Relaxed structures from a DFT study of F on O's site in amorphous In-Zn oxide (In:Zn = 1:2)

They can include metastable forms and reference structures, such as a clean host or a free molecule. Learned potentials proposed many of the starting structures, and made any amorphous part.

A periodic cell (FIn24O83Zn48, charge +1), relaxed in r2SCAN:
156
Lattice="12.443 0 0 0 12.443 0 0 0 12.443" pbc="T T T"
In 1.549 10.978 0.03
O 8.805 5.985 0.093
O 1.515 6.497 0.17
O 8.914 9.58 0.22
O 3.743 10.781 0.31
Zn 7.714 1.827 0.523
In 3.737 6.129 0.565
In 11.024 9.471 0.59
In 4.374 0.371 0.661
O 2.126 0.303 1.059
O 4.116 8.192 1.096
Zn 0.693 1.642 1.177
O 4.816 2.366 1.168
O 8.448 0.079 1.338
O 11.098 1.966 1.258
O 0.69 9.58 1.351
O 11.232 7.52 1.482
Zn 6.059 7.789 1.465
O 6.484 10.415 1.477
O 5.772 5.768 1.558
O 0.758 3.723 1.709
Zn 3.19 3.238 1.778
In 10.482 -0.001 1.858
In 7.848 5.15 1.891
In 0.975 7.562 1.894
O 7.597 2.998 2.116
Zn 11.309 3.598 2.34
In 8.309 9.646 2.294
In 4.12 10.04 2.319
O 7.793 7.641 2.397
O 3.273 5.133 2.47
O 10.345 10.299 2.545
O 9.809 4.847 2.735
Zn 6.756 11.961 2.675
O 0.011 0.065 2.828
O 4.546 12.12 2.762
Zn 5.773 2.529 2.861
Zn 10.623 6.582 3.034
Zn 0.48 10.621 2.984
Zn 2.507 0.176 3.053
Zn 1.486 4.781 3.191
O 2.535 2.084 3.254
O 0.089 6.141 3.32
O 2.362 7.676 3.531
Zn 8.34 1.848 3.648
In 5.04 5.465 3.575
O 5.129 8.94 3.744
O 2.392 10.765 3.705
O 6.551 1.014 3.867
O 9.898 0.653 3.974
O 7.161 5.373 4.032
O 7.783 10.741 4.03
O 11.421 3.19 4.281
Zn 7.964 7.122 4.314
O 12.437 9.214 4.28
Zn 10.546 9.415 4.361
In 11.947 1.134 4.542
O 4.999 3.512 4.451
Zn 9.585 4.115 4.561
O 9.931 7.528 4.567
Zn 4.919 0.309 4.753
In 0.767 7.349 4.878
Zn 6.362 9.769 5.006
O 1.849 4.733 5.126
In 3.699 8.232 5.059
Zn 8.983 11.805 5.141
In 2.936 2.793 5.154
O 8.26 2.93 5.274
Zn 1.354 10.254 5.386
O 4.654 6.347 5.487
Zn 6.637 4.001 5.639
O 7.318 8.222 5.742
O 0.282 11.815 5.79
O 0.853 2.148 5.855
O 5.584 11.333 5.919
In 12.349 4.189 5.968
O 10.026 10.329 5.996
O 3.581 0.963 6.085
O 10.255 4.848 6.216
Zn 10.49 6.771 6.32
O 1.887 8.569 6.292
Zn 3.292 5.385 6.485
O 0.009 6.367 6.536
Zn 6.225 7.008 6.791
O 4.696 8.822 6.782
Zn 8.645 9.154 6.814
O 8.62 0.112 6.973
Zn 8.105 1.971 6.955
Zn 11.254 11.305 7.118
In 1.382 0.596 7.16
O 3.198 3.597 7.163
O 7.246 5.28 7.201
Zn 6.828 11.997 7.271
O 6.266 2.678 7.366
In 4.455 10.706 7.59
Zn 9.11 4.476 7.733
O 9.624 7.723 7.712
F 2.311 11.097 7.676
Zn 1.298 7.313 7.776
In 4.373 1.97 7.981
O 7.532 10.253 8.029
O 12.254 3.681 8.063
O 3.015 6.433 8.121
O 11.908 0.384 8.151
O 9.185 2.634 8.43
O 5.287 0.036 8.486
Zn 11.115 2.13 8.474
Zn 1.737 3.409 8.526
Zn 4.226 7.874 8.493
O 2.35 1.557 8.739
Zn 6.314 4.16 8.678
O 6.156 7.514 8.799
Zn 8.95 11.326 8.771
Zn 8.172 6.664 8.896
O 10.799 10.482 9.004
O 0.091 7.292 9.275
O 9.804 5.394 9.384
O 3.923 9.632 9.356
In 11.88 5.233 9.498
In 10.596 8.414 9.466
O 4.601 3.652 9.623
Zn 6.936 9.213 9.582
Zn 2.174 10.35 9.692
Zn 3.377 5.284 9.774
O 1.494 4.718 9.969
O 7.162 5.197 10.057
O 8.587 8.206 10.112
Zn 8.927 1.638 10.178
O 10.938 1.598 10.357
In 11.477 12.05 10.362
Zn 5.448 12.352 10.42
O 1.186 11.787 10.492
O 8.81 12.16 10.468
Zn 1.986 1.191 10.663
Zn 5.961 6.511 10.659
O 6.09 10.494 10.797
O 4.053 6.718 10.936
Zn 8.756 4.67 11.017
O 3.9 1.021 11.093
Zn 0.872 7.702 11.126
O 2.039 9.206 11.246
Zn 4.403 2.899 11.441
O 11.339 8.108 11.411
O 11.504 4.738 11.612
In 4.426 9.117 11.55
O 0.837 2.273 11.73
O 8.802 2.859 11.685
Zn 10.949 2.719 11.91
O 6.31 7.954 11.915
Zn 8.266 7.829 11.995
O 6.375 0.576 12.08
In 1.144 4.33 12.095
In 7.625 11.258 12.126
O 3.24 4.161 12.338
Zn 10.762 6.363 12.437
O 11.547 11.46 12.434

A periodic cell (FIn24O83Zn48, charge +1), relaxed in HSE06:
156
Lattice="12.443 0 0 0 12.443 0 0 0 12.443" pbc="T T T"
In 1.552 10.967 0.03
O 8.803 5.984 0.109
O 1.516 6.505 0.175
O 8.92 9.591 0.215
O 3.736 10.777 0.325
Zn 7.731 1.824 0.523
In 3.737 6.139 0.57
In 11.02 9.473 0.583
In 4.369 0.367 0.665
O 2.112 0.295 1.045
O 4.119 8.198 1.094
Zn 0.689 1.645 1.154
O 4.79 2.357 1.172
O 8.467 0.081 1.334
O 11.104 1.962 1.256
O 0.685 9.578 1.34
O 11.238 7.528 1.472
Zn 6.061 7.798 1.467
O 6.503 10.419 1.464
O 5.779 5.777 1.571
O 0.771 3.73 1.703
Zn 3.181 3.252 1.781
In 10.484 0.003 1.864
In 7.848 5.145 1.904
In 0.971 7.567 1.883
O 7.592 3.006 2.111
Zn 11.321 3.59 2.346
In 8.315 9.666 2.281
In 4.075 10.038 2.33
O 7.797 7.674 2.398
O 3.283 5.15 2.47
O 10.344 10.304 2.536
O 9.81 4.847 2.739
Zn 6.744 11.95 2.673
O 12.44 0.068 2.837
O 4.538 12.108 2.756
Zn 5.769 2.523 2.851
Zn 2.5 0.185 3.031
Zn 10.629 6.583 3.024
Zn 0.464 10.62 2.971
Zn 1.494 4.801 3.192
O 2.537 2.088 3.263
O 0.101 6.162 3.311
O 2.347 7.704 3.524
Zn 8.327 1.843 3.649
In 5.048 5.454 3.573
O 2.375 10.773 3.683
O 5.093 8.964 3.751
O 6.543 1.009 3.855
O 9.903 0.657 3.981
O 7.161 5.387 4.025
O 7.785 10.735 4.024
O 11.432 3.187 4.286
Zn 7.967 7.139 4.303
O 12.426 9.235 4.289
O 5 3.517 4.444
Zn 10.536 9.419 4.364
In 11.945 1.135 4.542
Zn 9.6 4.114 4.57
O 9.939 7.527 4.564
Zn 4.924 0.299 4.759
In 0.756 7.381 4.861
Zn 6.355 9.768 4.996
O 1.845 4.708 5.127
In 3.695 8.215 5.062
Zn 8.977 11.806 5.144
In 2.931 2.788 5.154
O 8.264 2.932 5.27
Zn 1.361 10.263 5.371
O 4.646 6.342 5.472
Zn 6.642 3.998 5.637
O 7.316 8.226 5.741
O 0.291 11.822 5.798
O 0.84 2.138 5.859
O 5.575 11.323 5.933
In 12.355 4.186 5.968
O 10.023 10.335 6.003
O 3.582 0.975 6.079
O 10.275 4.846 6.221
Zn 10.497 6.769 6.318
O 1.887 8.57 6.275
Zn 3.289 5.378 6.483
O 0.021 6.372 6.499
Zn 6.234 7.006 6.788
O 4.676 8.818 6.782
Zn 8.646 9.148 6.823
O 8.598 0.109 6.974
Zn 8.106 1.973 6.954
Zn 11.269 11.296 7.12
In 1.38 0.602 7.16
O 3.201 3.588 7.156
O 7.252 5.274 7.209
Zn 6.819 11.979 7.29
O 6.262 2.666 7.375
In 4.459 10.69 7.598
Zn 9.13 4.468 7.737
O 9.64 7.723 7.717
F 2.328 11.105 7.678
Zn 1.29 7.296 7.76
In 4.371 1.964 7.968
O 7.537 10.244 8.044
O 12.257 3.689 8.063
O 3.011 6.43 8.117
O 11.926 0.373 8.16
O 9.2 2.624 8.422
O 5.27 0.027 8.49
Zn 11.129 2.122 8.485
Zn 1.742 3.409 8.523
Zn 4.226 7.871 8.496
O 2.352 1.555 8.729
Zn 6.306 4.155 8.682
O 6.155 7.508 8.796
Zn 8.951 11.328 8.78
Zn 8.174 6.651 8.908
O 10.797 10.483 9.021
O 0.08 7.282 9.267
O 9.815 5.387 9.389
O 3.935 9.629 9.364
In 11.884 5.229 9.505
In 10.591 8.412 9.469
O 4.593 3.646 9.621
Zn 6.938 9.205 9.592
Zn 2.192 10.351 9.698
Zn 3.371 5.287 9.786
O 1.49 4.717 9.971
O 7.159 5.193 10.062
O 8.593 8.193 10.116
Zn 8.93 1.634 10.174
O 10.936 1.56 10.361
In 11.51 12.037 10.358
Zn 5.451 12.348 10.428
O 1.198 11.783 10.504
O 8.734 12.169 10.459
Zn 1.996 1.186 10.661
Zn 5.962 6.518 10.659
O 6.086 10.488 10.812
O 4.058 6.711 10.949
Zn 8.748 4.672 11.028
O 3.903 1.019 11.107
Zn 0.87 7.709 11.123
O 2.041 9.211 11.246
Zn 4.394 2.901 11.446
O 11.337 8.117 11.404
O 11.518 4.741 11.609
In 4.442 9.129 11.569
O 0.844 2.288 11.717
O 8.815 2.856 11.679
Zn 10.956 2.708 11.9
O 6.31 7.958 11.915
Zn 8.265 7.837 12.003
O 6.362 0.569 12.108
In 1.15 4.335 12.095
In 7.618 11.265 12.132
O 3.239 4.18 12.337
Zn 10.76 6.366 12.431
O 11.547 11.447 12.42

A periodic cell (FIn24O83Zn48, charge -1), relaxed in r2SCAN:
156
Lattice="12.443 0 0 0 12.443 0 0 0 12.443" pbc="T T T"
In 1.63 10.966 0.016
O 11.466 11.501 0.01
O 8.823 5.993 0.103
O 1.491 6.491 0.196
O 8.888 9.579 0.23
O 3.787 10.803 0.275
Zn 7.701 1.822 0.512
In 4.393 0.417 0.648
In 3.721 6.144 0.582
In 11.008 9.506 0.598
O 2.15 0.302 1.077
O 4.118 8.215 1.055
Zn 0.691 1.617 1.204
O 4.862 2.404 1.174
O 8.435 0.078 1.345
O 11.074 1.973 1.268
O 0.68 9.623 1.33
Zn 6.066 7.796 1.418
O 11.228 7.545 1.49
O 6.483 10.402 1.485
O 5.779 5.784 1.577
O 0.749 3.707 1.717
Zn 3.227 3.238 1.794
In 10.473 0.004 1.88
In 7.87 5.185 1.912
In 0.969 7.611 1.899
O 7.653 3.031 2.101
In 8.302 9.638 2.324
In 4.242 10.07 2.265
Zn 11.318 3.577 2.371
O 7.809 7.623 2.388
O 3.289 5.133 2.484
O 10.329 10.301 2.563
Zn 6.805 11.974 2.675
O 4.608 12.158 2.73
O 0.009 0.09 2.83
Zn 5.826 2.591 2.847
O 9.836 4.854 2.766
Zn 10.634 6.603 3.046
Zn 0.535 10.661 2.977
Zn 2.595 0.191 3.065
Zn 1.489 4.787 3.166
O 2.554 2.1 3.262
O 0.094 6.142 3.303
O 2.399 7.638 3.483
In 5.048 5.508 3.595
Zn 8.403 1.873 3.65
O 5.203 8.917 3.692
O 2.443 10.775 3.673
O 6.626 1.068 3.816
O 9.907 0.633 4.014
O 7.175 5.401 4.058
O 7.767 10.729 4.06
O 0.047 9.187 4.217
O 11.463 3.147 4.317
Zn 7.968 7.16 4.324
O 5.033 3.555 4.435
Zn 10.608 9.441 4.385
In 11.974 1.075 4.62
Zn 9.626 4.107 4.58
O 9.941 7.55 4.577
Zn 5.045 0.428 4.744
In 0.819 7.311 4.866
In 3.735 8.275 4.998
O 1.834 4.747 5.116
Zn 6.297 9.795 5.106
In 2.937 2.838 5.168
Zn 8.977 11.779 5.2
O 8.286 2.942 5.294
Zn 1.405 10.247 5.376
O 4.657 6.383 5.521
Zn 6.666 4.025 5.638
O 7.308 8.228 5.762
O 0.236 11.746 5.765
O 0.92 2.049 5.938
O 5.516 11.398 5.88
O 3.765 1.129 6.034
In 12.382 4.157 5.995
O 10.068 10.313 6.034
O 10.303 4.851 6.218
O 1.95 8.541 6.192
Zn 10.54 6.776 6.315
Zn 3.24 5.48 6.533
O 0.042 6.392 6.551
O 4.654 9.067 6.683
Zn 6.243 6.994 6.808
Zn 8.676 9.138 6.816
O 8.464 0.061 6.979
Zn 8.036 1.916 6.952
In 1.529 0.372 7.19
O 3.187 3.683 7.179
O 7.334 5.328 7.234
Zn 11.414 11.095 7.245
In 3.894 10.995 7.328
O 6.28 2.778 7.357
Zn 6.672 11.823 7.362
Zn 9.157 4.407 7.716
O 9.676 7.713 7.714
Zn 1.217 7.529 7.81
In 4.394 2.035 7.98
O 7.565 10.189 8.04
O 12.239 3.644 8.07
O 2.969 6.59 8.121
O 12.011 0.298 8.197
F 0.605 9.659 8.237
Zn 4.196 8.097 8.327
Zn 11.164 2.026 8.436
O 9.229 2.561 8.366
O 5.212 0.09 8.478
Zn 1.724 3.383 8.515
O 2.376 1.583 8.739
Zn 6.327 4.219 8.686
Zn 8.892 11.401 8.747
O 6.062 7.52 8.759
Zn 8.22 6.627 8.869
O 10.649 10.528 9.1
O 0.041 7.2 9.336
O 3.811 9.75 9.292
O 9.794 5.32 9.385
In 11.871 5.184 9.508
In 10.615 8.443 9.47
O 4.596 3.742 9.607
Zn 6.902 9.188 9.555
Zn 1.961 10.224 9.564
Zn 3.328 5.392 9.705
O 1.5 4.689 9.977
Zn 8.912 1.655 10.145
O 7.159 5.235 10.077
O 8.581 8.162 10.085
O 10.919 1.58 10.345
In 11.513 12.045 10.374
O 8.649 12.215 10.446
Zn 5.391 12.313 10.381
O 1.196 11.775 10.53
Zn 1.983 1.184 10.644
Zn 5.91 6.542 10.602
O 6.061 10.472 10.777
Zn 8.746 4.676 11.035
O 4.018 6.721 10.969
O 3.897 1.073 11.1
Zn 0.857 7.682 11.133
O 2.03 9.182 11.248
Zn 4.366 2.954 11.389
O 11.328 8.148 11.43
In 4.351 9.116 11.453
O 11.5 4.732 11.633
O 0.819 2.25 11.745
O 8.791 2.857 11.672
Zn 10.947 2.693 11.907
O 6.306 7.955 11.881
Zn 8.257 7.831 11.97
O 6.35 0.561 12.087
In 1.14 4.312 12.103
In 7.59 11.249 12.108
O 3.226 4.157 12.376
Zn 10.777 6.383 12.44

A periodic cell (FIn24O83Zn48, charge -1), relaxed in HSE06:
156
Lattice="12.443 0 0 0 12.443 0 0 0 12.443" pbc="T T T"
In 1.66 10.946 0.022
O 11.426 11.495 0.003
O 8.823 5.99 0.119
O 1.488 6.498 0.203
O 8.881 9.588 0.226
O 3.796 10.799 0.282
Zn 7.718 1.819 0.511
In 3.714 6.155 0.585
In 10.995 9.511 0.593
In 4.391 0.42 0.65
O 2.146 0.288 1.068
O 4.129 8.216 1.05
Zn 0.686 1.61 1.193
O 4.838 2.402 1.177
O 8.443 0.076 1.344
O 11.077 1.97 1.27
O 0.671 9.626 1.312
Zn 6.072 7.786 1.409
O 11.23 7.555 1.481
O 6.487 10.402 1.482
O 5.789 5.782 1.589
O 0.764 3.715 1.718
Zn 3.217 3.254 1.8
In 10.472 0.003 1.879
In 7.872 5.179 1.925
In 0.958 7.619 1.888
O 7.652 3.038 2.096
In 8.297 9.651 2.312
In 4.256 10.075 2.259
Zn 11.333 3.568 2.382
O 7.811 7.647 2.388
O 3.299 5.153 2.484
O 10.315 10.303 2.553
Zn 6.807 11.974 2.67
O 4.611 12.153 2.719
O 12.438 0.094 2.829
Zn 5.825 2.589 2.836
O 9.838 4.853 2.772
Zn 2.606 0.195 3.05
Zn 10.635 6.605 3.036
Zn 0.539 10.666 2.96
Zn 1.498 4.817 3.169
O 2.56 2.101 3.269
O 0.098 6.164 3.299
O 2.373 7.658 3.474
In 5.057 5.5 3.594
Zn 8.398 1.868 3.653
O 5.172 8.93 3.698
O 2.438 10.782 3.66
O 6.622 1.07 3.807
O 9.911 0.633 4.017
O 7.176 5.413 4.054
O 7.764 10.725 4.053
O 0.033 9.216 4.217
O 11.47 3.138 4.328
Zn 7.972 7.175 4.316
O 5.037 3.562 4.425
Zn 10.595 9.45 4.382
In 11.975 1.07 4.616
Zn 9.641 4.109 4.591
O 9.948 7.55 4.575
Zn 5.064 0.426 4.761
In 0.795 7.354 4.848
In 3.719 8.267 4.992
O 1.829 4.718 5.117
Zn 6.285 9.792 5.099
In 2.928 2.828 5.17
Zn 8.968 11.779 5.202
O 8.293 2.943 5.291
Zn 1.41 10.268 5.364
O 4.646 6.385 5.504
Zn 6.668 4.013 5.635
O 7.307 8.231 5.762
O 0.229 11.76 5.767
O 0.915 2.034 5.94
O 5.515 11.393 5.896
O 3.78 1.147 6.03
In 12.388 4.153 5.995
O 10.062 10.318 6.038
O 10.324 4.848 6.224
O 1.941 8.547 6.171
Zn 10.545 6.774 6.315
Zn 3.233 5.476 6.525
O 0.052 6.399 6.516
O 4.624 9.073 6.669
Zn 6.251 6.988 6.801
Zn 8.678 9.131 6.825
O 8.447 0.06 6.981
Zn 8.042 1.919 6.955
In 1.529 0.37 7.193
O 3.191 3.678 7.173
O 7.344 5.326 7.245
Zn 11.415 11.099 7.243
In 3.892 10.998 7.327
O 6.279 2.774 7.362
Zn 6.667 11.807 7.382
Zn 9.179 4.398 7.721
O 9.691 7.715 7.72
Zn 1.207 7.513 7.797
In 4.392 2.033 7.968
O 12.245 3.651 8.068
O 2.963 6.59 8.113
O 7.572 10.181 8.052
O 12.031 0.285 8.211
Zn 4.191 8.103 8.317
F 0.619 9.648 8.254
O 9.248 2.551 8.361
O 5.205 0.097 8.484
Zn 11.183 2.019 8.453
Zn 1.731 3.381 8.513
O 2.379 1.58 8.736
Zn 6.32 4.218 8.688
O 6.052 7.516 8.75
Zn 8.895 11.398 8.756
Zn 8.226 6.61 8.877
O 10.651 10.528 9.12
O 0.027 7.189 9.335
O 3.819 9.751 9.295
O 9.806 5.309 9.39
In 11.877 5.179 9.516
In 10.608 8.441 9.475
O 4.589 3.741 9.605
Zn 6.901 9.179 9.559
Zn 1.973 10.222 9.573
Zn 3.318 5.4 9.711
O 1.496 4.684 9.982
Zn 8.916 1.647 10.143
O 7.158 5.229 10.082
O 8.585 8.147 10.084
O 10.917 1.54 10.352
In 11.541 12.027 10.378
O 8.561 12.226 10.428
Zn 5.397 12.311 10.387
Zn 1.992 1.175 10.646
Zn 5.91 6.546 10.595
O 1.203 11.764 10.559
O 6.055 10.463 10.79
Zn 8.741 4.677 11.045
O 4.022 6.716 10.98
O 3.9 1.074 11.114
Zn 0.853 7.689 11.132
O 2.048 9.177 11.254
Zn 4.355 2.961 11.392
O 11.324 8.159 11.425
In 4.361 9.116 11.46
O 11.514 4.734 11.631
O 0.823 2.258 11.741
O 8.803 2.852 11.666
Zn 10.957 2.678 11.901
O 6.307 7.954 11.875
Zn 8.256 7.834 11.971
O 6.34 0.553 12.116
In 1.143 4.312 12.106
In 7.579 11.251 12.111
O 3.221 4.177 12.377
Zn 10.776 6.386 12.435
